Relaxed structures: amorphous Si0.6Y0.4O1.1N0.47 on 4H-SiC

The learned potential PET-MAD made the insulator by melting and quenching. DFT then relaxed each cell, the stacks only partly.

A periodic stack with two interfaces, and hydrogen caps where the channel is cut (C120H24N22O51Si144Y16), relaxed in r2SCAN:
377
Lattice="9.2284 5.328 0 -9.2284 5.328 0 0 0 45.3169" pbc="T T T"
Si -6.139 5.308 0.012
Si 0.05 5.322 0.018
Si 3.078 5.3 0.01
Si -4.573 7.937 -0.004
Si -1.552 7.961 0.004
Si 1.573 2.674 0.124
Si -3.061 5.311 0.12
C 0.017 1.761 0.596
C -7.691 4.44 0.608
C -4.606 4.389 0.595
C -1.505 4.421 0.601
C 4.614 4.399 0.607
C 7.659 4.428 0.582
C -6.125 7.078 0.624
C 0.048 7.121 0.557
C 3.087 7.091 0.598
C 6.194 7.075 0.59
C 1.556 4.439 0.706
C -3.061 7.077 0.709
Si -0.005 1.771 2.505
Si -4.615 4.423 2.504
Si -1.53 4.431 2.508
Si 4.617 4.431 2.501
Si 7.677 4.442 2.489
Si -6.143 7.098 2.522
Si 0.016 7.111 2.49
Si 3.076 7.104 2.497
Si 6.163 7.097 2.482
Si 1.536 9.764 2.506
Si 1.544 4.445 2.552
Si -3.074 7.104 2.55
C -1.538 0.888 3.142
C 1.538 0.888 3.142
C -6.152 3.552 3.142
C -3.076 3.552 3.142
C 0 3.552 3.142
C 3.076 3.552 3.142
C 6.152 3.552 3.142
C -4.614 6.216 3.142
C -1.538 6.216 3.142
C 1.538 6.216 3.142
C 4.614 6.216 3.142
C 0 8.88 3.142
Si -1.538 0.888 5.036
Si 1.538 0.888 5.036
Si -6.152 3.552 5.036
Si -3.076 3.552 5.036
Si 0 3.552 5.036
Si 3.076 3.552 5.036
Si 6.152 3.552 5.036
Si -4.614 6.216 5.036
Si -1.538 6.216 5.036
Si 1.538 6.216 5.036
Si 4.614 6.216 5.036
Si 0 8.88 5.036
C -3.076 1.776 5.666
C 0 1.776 5.666
C 3.076 1.776 5.666
C -7.69 4.44 5.666
C -4.614 4.44 5.666
C -1.538 4.44 5.666
C 1.538 4.44 5.666
C 4.614 4.44 5.666
C 7.69 4.44 5.666
C -3.076 7.104 5.666
C 0 7.104 5.666
C 3.076 7.104 5.666
Si -3.076 1.776 7.554
Si 0 1.776 7.554
Si 3.076 1.776 7.554
Si -7.69 4.44 7.554
Si -4.614 4.44 7.554
Si -1.538 4.44 7.554
Si 1.538 4.44 7.554
Si 4.614 4.44 7.554
Si 7.69 4.44 7.554
Si -3.076 7.104 7.554
Si 0 7.104 7.554
Si 3.076 7.104 7.554
C 0 0 8.178
C -4.614 2.664 8.178
C -1.538 2.664 8.178
C 1.538 2.664 8.178
C 4.614 2.664 8.178
C -6.152 5.328 8.178
C -3.076 5.328 8.178
C 0 5.328 8.178
C 3.076 5.328 8.178
C 6.152 5.328 8.178
C -1.538 7.992 8.178
C 1.538 7.992 8.178
Si 0 0 10.071
Si -4.614 2.664 10.071
Si -1.538 2.664 10.071
Si 1.538 2.664 10.071
Si 4.614 2.664 10.071
Si -6.152 5.328 10.071
Si -3.076 5.328 10.071
Si 0 5.328 10.071
Si 3.076 5.328 10.071
Si 6.152 5.328 10.071
Si -1.538 7.992 10.071
Si 1.538 7.992 10.071
C -3.076 1.776 10.702
C 0 1.776 10.702
C 3.076 1.776 10.702
C -7.69 4.44 10.702
C -4.614 4.44 10.702
C -1.538 4.44 10.702
C 1.538 4.44 10.702
C 4.614 4.44 10.702
C 7.69 4.44 10.702
C -3.076 7.104 10.702
C 0 7.104 10.702
C 3.076 7.104 10.702
H -3.076 1.776 11.772
H 0 1.776 11.772
H 3.076 1.776 11.772
H -7.69 4.44 11.772
H -4.614 4.44 11.772
H -1.538 4.44 11.772
H 1.538 4.44 11.772
H 4.614 4.44 11.772
H 7.69 4.44 11.772
H -3.076 7.104 11.772
H 0 7.104 11.772
H 3.076 7.104 11.772
H -3.076 1.776 15.632
H 0 1.776 15.632
H 3.076 1.776 15.632
H -7.69 4.44 15.632
H -4.614 4.44 15.632
H -1.538 4.44 15.632
H 1.538 4.44 15.632
H 4.614 4.44 15.632
H 7.69 4.44 15.632
H -3.076 7.104 15.632
H 0 7.104 15.632
H 3.076 7.104 15.632
C -3.076 1.776 16.702
C 0 1.776 16.702
C 3.076 1.776 16.702
C -7.69 4.44 16.702
C -4.614 4.44 16.702
C -1.538 4.44 16.702
C 1.538 4.44 16.702
C 4.614 4.44 16.702
C 7.69 4.44 16.702
C -3.076 7.104 16.702
C 0 7.104 16.702
C 3.076 7.104 16.702
Si 0 0 17.333
Si -4.614 2.664 17.333
Si -1.538 2.664 17.333
Si 1.538 2.664 17.333
Si 4.614 2.664 17.333
Si -6.152 5.328 17.333
Si -3.076 5.328 17.333
Si 0 5.328 17.333
Si 3.076 5.328 17.333
Si 6.152 5.328 17.333
Si -1.538 7.992 17.333
Si 1.538 7.992 17.333
C 0 0 19.227
C -4.614 2.664 19.227
C -1.538 2.664 19.227
C 1.538 2.664 19.227
C 4.614 2.664 19.227
C -6.152 5.328 19.227
C -3.076 5.328 19.227
C 0 5.328 19.227
C 3.076 5.328 19.227
C 6.152 5.328 19.227
C -1.538 7.992 19.227
C 1.538 7.992 19.227
Si -3.076 1.776 19.85
Si 0 1.776 19.85
Si 3.076 1.776 19.85
Si -7.69 4.44 19.85
Si -4.614 4.44 19.85
Si -1.538 4.44 19.85
Si 1.538 4.44 19.85
Si 4.614 4.44 19.85
Si 7.69 4.44 19.85
Si -3.076 7.104 19.85
Si 0 7.104 19.85
Si 3.076 7.104 19.85
C -3.076 1.776 21.738
C 0 1.776 21.738
C 3.076 1.776 21.738
C -7.69 4.44 21.738
C -4.614 4.44 21.738
C -1.538 4.44 21.738
C 1.538 4.44 21.738
C 4.614 4.44 21.738
C 7.69 4.44 21.738
C -3.076 7.104 21.738
C 0 7.104 21.738
C 3.076 7.104 21.738
Si -1.538 0.888 22.369
Si 1.538 0.888 22.369
Si -6.152 3.552 22.369
Si -3.076 3.552 22.369
Si 0 3.552 22.369
Si 3.076 3.552 22.369
Si 6.152 3.552 22.369
Si -4.614 6.216 22.369
Si -1.538 6.216 22.369
Si 1.538 6.216 22.369
Si 4.614 6.216 22.369
Si 0 8.88 22.369
C -1.538 0.888 24.262
C 1.538 0.888 24.262
C -6.152 3.552 24.262
C -3.076 3.552 24.262
C 0 3.552 24.262
C 3.076 3.552 24.262
C 6.152 3.552 24.262
C -4.614 6.216 24.262
C -1.538 6.216 24.262
C 1.538 6.216 24.262
C 4.614 6.216 24.262
C 0 8.88 24.262
Si -0.002 1.776 24.883
Si 3.063 1.778 24.886
Si -4.619 4.441 24.888
Si 1.539 4.443 24.902
Si 4.605 4.448 24.874
Si 7.693 4.443 24.925
Si -1.531 4.451 24.908
Si -3.072 7.103 24.854
Si -0.002 7.11 24.931
Si 3.061 7.104 24.889
Si 6.153 7.101 24.863
Si 1.534 9.765 24.936
C -3.092 7.117 26.712
C 6.138 7.11 26.715
C -0.024 1.794 26.751
C 3.042 1.799 26.78
C -4.625 4.451 26.794
C -1.528 4.482 26.829
C 1.533 4.451 26.808
C 4.591 4.457 26.755
C -0.019 7.135 26.842
C 3.033 7.114 26.754
C -7.707 4.456 26.857
C 7.678 4.458 26.893
Si 4.595 2.679 27.27
Si -3.088 5.358 27.339
Si 4.585 7.975 27.271
Si -1.581 2.682 27.396
Si 1.493 2.678 27.385
Si 3.062 5.352 27.426
Si 6.106 5.357 27.399
Si -1.578 7.983 27.445
Si 0.004 0.051 27.463
Si -6.166 5.358 27.478
Si 0.037 5.373 27.495
Si 1.53 8.015 27.574
O 4.637 7.781 28.918
O -4.509 7.917 28.928
O 5.826 5.434 29.026
O -3.148 5.544 29.037
O 0.065 0.344 29.137
N -1.567 2.644 29.082
O 1.306 2.614 29.084
O -6.126 5.461 29.069
O 0.344 5.464 29.116
O -1.889 7.836 29.082
N 3.101 5.485 29.211
N 1.581 7.916 29.278
Si -0.181 1.932 29.658
Si 4.579 6.269 29.689
Si -3.228 7.113 29.662
Si 1.575 6.316 29.906
Y -3.336 3.604 30.429
Y 3.16 2.84 30.667
Y -7.273 4.573 30.745
O -3.793 7.088 31.136
O 4.888 6.744 31.18
O -0.181 2.019 31.261
O -5.208 4.009 31.62
N 1.737 6.094 31.572
O -1.817 4.181 31.785
N -6.591 6.595 31.828
O -1.137 7.838 32.26
Si -0.804 3.109 32.398
N 0.715 9.914 32.699
O 0.768 3.687 32.782
Y -4.696 5.854 32.825
Si 1.237 5.308 32.979
Y 3.642 7.49 32.96
Si -0.63 9.131 33.221
Y 1.183 1.242 33.494
O 7.195 4.714 33.479
N -1.414 2.12 33.583
Si -1.3 6.896 33.594
O -0.194 5.737 33.713
O 4.38 3.626 33.868
O -2.845 6.574 33.966
Si 6.829 6.199 34.055
N 2.41 5.696 34.171
O -4.527 3.926 34.307
N 5.117 6.306 34.272
Si 3.925 5.017 34.598
O -6.213 5.921 34.555
N -0.776 8.132 34.706
Y -3.119 8.449 35.203
Si -5.748 4.537 35.256
O 2.428 8.654 35.25
O 7.226 6.133 35.73
Y 0.999 7.193 35.854
Y -3.377 2.83 36.044
O 0.457 2.048 36.094
N 3.974 4.486 36.3
Si -0.719 1.121 36.743
N -4.969 4.906 36.723
O 0.583 5.156 36.889
N -2.203 4.583 36.957
O -3.246 7.25 36.998
Y 1.913 3.235 37.233
Si -3.47 5.652 37.308
O -0.201 10.405 37.326
Si 4.551 5.502 37.481
N 4.598 7.117 37.581
Si -0.775 4.907 37.767
O -1.574 1.979 37.888
O 0.873 7.868 38.022
O -6.789 6.588 38.205
Si -5.66 5.406 38.275
O -1.17 6.304 38.652
O 5.083 4.672 38.792
N -4.118 5.666 38.931
N -0.077 3.828 39.005
O -6.375 4.146 39
Y -8.453 4.889 39.179
Si 0.061 7.219 39.215
O 2.612 4.48 39.337
Si -1.153 2.438 39.445
Y -3.205 7.523 39.633
Y 4.448 8.067 39.634
Si 1.099 4.576 40.091
O -0.621 8.414 40.126
O -2.539 2.985 40.217
Si 4.12 4.642 40.202
O 0.876 6.215 40.213
N -0.339 1.246 40.28
O 4.559 3.243 40.801
N 4.291 6.06 41.127
O -2.863 6.534 41.536
N 1.18 3.831 41.555
O -5.255 3.855 41.587
O -7.721 4.714 41.599
Y 0.451 1.635 42.241
Y -3.074 3.681 42.322
Y -0.261 8.796 42.317
Si -6.516 4.133 42.56
Si 4.43 6.093 42.852
Si 1.608 4.421 43.045
Si -3.028 6.978 43.057
N 4.652 7.685 43.54
O 1.731 8.312 43.5
O -1.451 2.684 43.564
N 3.025 5.263 43.573
O 5.781 5.32 43.578
N -1.685 7.82 43.634
O 0.313 5.227 43.711
O -6.17 5.27 43.678
O 9.1 5.275 43.662
O -4.387 7.675 43.689
O 1.634 2.895 43.806
O -3.06 5.418 43.767
Si -1.509 2.642 45.22
Si 6.104 5.308 45.214
Si 4.649 7.905 45.228
Si 1.609 8.026 45.24
Si -0.031 10.634 45.3

A periodic stack with two interfaces, and hydrogen caps where the channel is cut (C120H24N22O51Si144Y16), relaxed in r2SCAN:
377
Lattice="9.2284 5.328 0 -9.2284 5.328 0 0 0 45.1881" pbc="T T T"
Si 1.553 2.75 0.017
Si 4.622 2.692 0.011
Si 6.111 5.321 0.023
Si 3.094 5.344 0.138
Si 0.039 5.361 0.103
Si 1.509 8.007 0.315
C -7.715 4.48 0.514
C -4.638 4.468 0.543
C 0.014 1.798 0.562
C 3.065 1.808 0.604
C 7.658 4.425 0.61
C -1.535 4.472 0.615
C -3.076 7.091 0.582
C 3.073 7.14 0.627
C 6.136 7.11 0.609
C 4.598 4.443 0.733
C 1.556 4.466 0.735
C -0.033 7.144 0.686
Si -3.071 1.775 2.493
Si 0 1.779 2.474
Si 3.079 1.78 2.494
Si -4.613 4.45 2.455
Si -1.543 4.441 2.495
Si 7.679 4.437 2.494
Si -7.695 4.454 2.503
Si -3.076 7.095 2.48
Si 3.083 7.112 2.549
Si 1.542 4.434 2.565
Si 4.62 4.437 2.565
Si -0.015 7.112 2.563
C -1.538 0.888 3.142
C 1.538 0.888 3.142
C -6.152 3.552 3.142
C -3.076 3.552 3.142
C 0 3.552 3.142
C 3.076 3.552 3.142
C 6.152 3.552 3.142
C -4.614 6.216 3.142
C -1.538 6.216 3.142
C 1.538 6.216 3.142
C 4.614 6.216 3.142
C 0 8.88 3.142
Si -1.538 0.888 5.036
Si 1.538 0.888 5.036
Si -6.152 3.552 5.036
Si -3.076 3.552 5.036
Si 0 3.552 5.036
Si 3.076 3.552 5.036
Si 6.152 3.552 5.036
Si -4.614 6.216 5.036
Si -1.538 6.216 5.036
Si 1.538 6.216 5.036
Si 4.614 6.216 5.036
Si 0 8.88 5.036
C -3.076 1.776 5.666
C 0 1.776 5.666
C 3.076 1.776 5.666
C -7.69 4.44 5.666
C -4.614 4.44 5.666
C -1.538 4.44 5.666
C 1.538 4.44 5.666
C 4.614 4.44 5.666
C 7.69 4.44 5.666
C -3.076 7.104 5.666
C 0 7.104 5.666
C 3.076 7.104 5.666
Si -3.076 1.776 7.554
Si 0 1.776 7.554
Si 3.076 1.776 7.554
Si -7.69 4.44 7.554
Si -4.614 4.44 7.554
Si -1.538 4.44 7.554
Si 1.538 4.44 7.554
Si 4.614 4.44 7.554
Si 7.69 4.44 7.554
Si -3.076 7.104 7.554
Si 0 7.104 7.554
Si 3.076 7.104 7.554
C 0 0 8.178
C -4.614 2.664 8.178
C -1.538 2.664 8.178
C 1.538 2.664 8.178
C 4.614 2.664 8.178
C -6.152 5.328 8.178
C -3.076 5.328 8.178
C 0 5.328 8.178
C 3.076 5.328 8.178
C 6.152 5.328 8.178
C -1.538 7.992 8.178
C 1.538 7.992 8.178
Si 0 0 10.071
Si -4.614 2.664 10.071
Si -1.538 2.664 10.071
Si 1.538 2.664 10.071
Si 4.614 2.664 10.071
Si -6.152 5.328 10.071
Si -3.076 5.328 10.071
Si 0 5.328 10.071
Si 3.076 5.328 10.071
Si 6.152 5.328 10.071
Si -1.538 7.992 10.071
Si 1.538 7.992 10.071
C -3.076 1.776 10.702
C 0 1.776 10.702
C 3.076 1.776 10.702
C -7.69 4.44 10.702
C -4.614 4.44 10.702
C -1.538 4.44 10.702
C 1.538 4.44 10.702
C 4.614 4.44 10.702
C 7.69 4.44 10.702
C -3.076 7.104 10.702
C 0 7.104 10.702
C 3.076 7.104 10.702
H -3.076 1.776 11.772
H 0 1.776 11.772
H 3.076 1.776 11.772
H -7.69 4.44 11.772
H -4.614 4.44 11.772
H -1.538 4.44 11.772
H 1.538 4.44 11.772
H 4.614 4.44 11.772
H 7.69 4.44 11.772
H -3.076 7.104 11.772
H 0 7.104 11.772
H 3.076 7.104 11.772
H -3.076 1.776 15.632
H 0 1.776 15.632
H 3.076 1.776 15.632
H -7.69 4.44 15.632
H -4.614 4.44 15.632
H -1.538 4.44 15.632
H 1.538 4.44 15.632
H 4.614 4.44 15.632
H 7.69 4.44 15.632
H -3.076 7.104 15.632
H 0 7.104 15.632
H 3.076 7.104 15.632
C -3.076 1.776 16.702
C 0 1.776 16.702
C 3.076 1.776 16.702
C -7.69 4.44 16.702
C -4.614 4.44 16.702
C -1.538 4.44 16.702
C 1.538 4.44 16.702
C 4.614 4.44 16.702
C 7.69 4.44 16.702
C -3.076 7.104 16.702
C 0 7.104 16.702
C 3.076 7.104 16.702
Si 0 0 17.333
Si -4.614 2.664 17.333
Si -1.538 2.664 17.333
Si 1.538 2.664 17.333
Si 4.614 2.664 17.333
Si -6.152 5.328 17.333
Si -3.076 5.328 17.333
Si 0 5.328 17.333
Si 3.076 5.328 17.333
Si 6.152 5.328 17.333
Si -1.538 7.992 17.333
Si 1.538 7.992 17.333
C 0 0 19.227
C -4.614 2.664 19.227
C -1.538 2.664 19.227
C 1.538 2.664 19.227
C 4.614 2.664 19.227
C -6.152 5.328 19.227
C -3.076 5.328 19.227
C 0 5.328 19.227
C 3.076 5.328 19.227
C 6.152 5.328 19.227
C -1.538 7.992 19.227
C 1.538 7.992 19.227
Si -3.076 1.776 19.85
Si 0 1.776 19.85
Si 3.076 1.776 19.85
Si -7.69 4.44 19.85
Si -4.614 4.44 19.85
Si -1.538 4.44 19.85
Si 1.538 4.44 19.85
Si 4.614 4.44 19.85
Si 7.69 4.44 19.85
Si -3.076 7.104 19.85
Si 0 7.104 19.85
Si 3.076 7.104 19.85
C -3.076 1.776 21.738
C 0 1.776 21.738
C 3.076 1.776 21.738
C -7.69 4.44 21.738
C -4.614 4.44 21.738
C -1.538 4.44 21.738
C 1.538 4.44 21.738
C 4.614 4.44 21.738
C 7.69 4.44 21.738
C -3.076 7.104 21.738
C 0 7.104 21.738
C 3.076 7.104 21.738
Si -1.538 0.888 22.369
Si 1.538 0.888 22.369
Si -6.152 3.552 22.369
Si -3.076 3.552 22.369
Si 0 3.552 22.369
Si 3.076 3.552 22.369
Si 6.152 3.552 22.369
Si -4.614 6.216 22.369
Si -1.538 6.216 22.369
Si 1.538 6.216 22.369
Si 4.614 6.216 22.369
Si 0 8.88 22.369
C -1.538 0.888 24.262
C 1.538 0.888 24.262
C -6.152 3.552 24.262
C -3.076 3.552 24.262
C 0 3.552 24.262
C 3.076 3.552 24.262
C 6.152 3.552 24.262
C -4.614 6.216 24.262
C -1.538 6.216 24.262
C 1.538 6.216 24.262
C 4.614 6.216 24.262
C 0 8.88 24.262
Si -6.145 7.099 24.828
Si -0.005 1.768 24.864
Si -4.612 4.438 24.913
Si -1.555 4.444 24.928
Si 1.54 4.447 24.871
Si 4.624 4.444 24.911
Si -3.07 7.101 24.9
Si -0.002 7.092 24.867
Si 3.084 7.102 24.906
Si 6.152 7.094 24.895
Si -1.536 9.767 24.922
Si 1.535 9.751 24.884
C -6.144 7.08 26.707
C 0.013 7.053 26.704
C 0.003 1.75 26.827
C -4.622 4.436 26.802
C -1.573 4.419 26.831
C 1.545 4.437 26.814
C 4.62 4.429 26.805
C -3.068 7.105 26.764
C 3.099 7.085 26.815
C 6.165 7.056 26.77
C 1.535 9.724 26.752
C -1.52 9.764 26.843
Si 1.564 2.648 27.045
Si 1.53 7.941 27.35
Si -1.503 7.954 27.34
Si -1.564 2.65 27.389
Si -4.579 2.663 27.381
Si -6.178 5.304 27.362
Si -4.612 7.974 27.359
Si -0.042 5.298 27.461
Si 3.107 5.314 27.479
Si 6.155 5.282 27.514
Si 0.049 10.6 27.481
Si -3.119 5.364 27.58
O -6.371 5.482 28.944
O -1.259 7.878 28.948
O -4.315 2.615 29.01
O 1.332 7.786 28.99
O -4.759 7.883 28.957
O -1.64 2.494 29.062
O -8.961 5.312 29.097
O 3.103 5.28 29.079
N -0.036 5.375 29.154
N -3.29 5.533 29.224
N 6.146 5.436 29.267
Si -0.072 6.984 29.616
Si -3.051 1.785 29.719
Si -3.909 6.873 30.004
Si -7.598 5.507 30.07
Y 0.098 3.513 30.635
O 1.462 1.694 30.686
Si 6.033 4.371 30.737
Si 3.104 5.411 30.738
O -3.031 8.085 30.703
Si 1.813 8.012 31.021
N -7.136 4.292 31.107
O -4.943 6.364 31.145
O 0.288 7.375 31.14
O -3.153 2.217 31.235
N 3.07 6.994 31.245
Y -4.606 4.09 31.336
O 1.974 4.35 31.259
O 4.444 4.543 31.252
O 7.04 4.977 31.794
Y 3.127 2.532 32.237
O -2.739 4.882 32.175
O -0.79 3.085 32.53
Y 7 6.602 33.117
Si -1.693 4.346 33.215
O -5.157 3.858 33.534
O 1.881 3.036 33.914
O -7.603 5.164 33.876
O -0.629 5.268 33.952
O -5.305 6.476 33.987
Si -6.042 5.035 34.232
O -2.294 3.36 34.439
O -0.075 8.547 34.371
O -0.655 0.716 34.538
O 5.388 6.443 34.689
Si 0.285 10.049 34.721
O 4.238 4.006 34.793
Y -0.043 3.01 35.174
Si 2.627 3.752 35.196
Y 0.203 6.642 35.432
O 1.668 4.975 35.5
Y -4.15 3.206 35.582
Si 5.07 5.173 35.619
N -5.882 4.713 35.912
O 6.471 4.578 36.198
Y -4.792 6.827 36.155
O 2.638 2.633 36.352
N -2.039 7.25 36.418
O 0.676 9.931 36.386
N -0.792 4.787 36.845
O 4.083 5.579 36.82
Si 2.157 9.297 36.876
N 2.196 7.619 37.034
O -3.494 5.082 37.156
Si -2.574 8.638 37.233
N -0.1 2.107 37.319
Si -2.023 5.824 37.305
O 4.773 7.885 37.74
O 5.113 2.956 37.763
Si 3.508 6.8 37.774
Si -0.326 3.637 37.988
O -7.095 4.793 38.345
Y -0.124 0.219 38.5
N -1.73 9.063 38.667
O 0.927 4.274 38.846
O -1.676 3.374 38.989
O -1.991 6.194 38.981
Y -3.908 4.098 39.168
O 3.589 6.033 39.234
Y 4.34 3.911 39.608
Si -1.943 7.706 39.685
Si -6.653 4.747 39.942
O -5.311 5.671 40.126
O 3.185 8.623 40.251
Si 1.273 4.045 40.416
O -1.154 1.157 40.525
Si -1.532 2.773 40.544
O 2.509 2.941 40.539
O -8.018 5.298 40.584
O -3.322 7.749 40.618
O -0.797 7.757 40.846
N -3.048 3.291 41.119
N -0.17 3.554 41.194
N 1.752 5.365 41.373
Y 3.669 6.833 41.427
N 5.216 5.025 41.563
Y -1.699 9.605 41.953
Y 0.66 1.528 42.104
Y -0.942 5.885 42.054
Y -4.636 6.466 42.122
Si -3.109 3.416 42.82
Si 1.709 4.777 42.964
Si 4.732 4.547 43.08
N -3.033 5.166 43.287
N -4.554 2.658 43.375
N -1.653 2.729 43.447
N 8.88 5.34 43.377
O -6.245 5.659 43.432
N 4.706 2.912 43.504
O 1.603 3.109 43.533
O -1.485 7.89 43.482
N 3.235 5.298 43.598
N 0.406 5.55 43.672
Si 9.123 5.342 45.045
Si -6.165 5.399 45.047
Si -4.62 2.684 45.073
Si -1.536 2.687 45.128
Si -3.066 5.323 45.055
Si -1.559 7.99 45.107
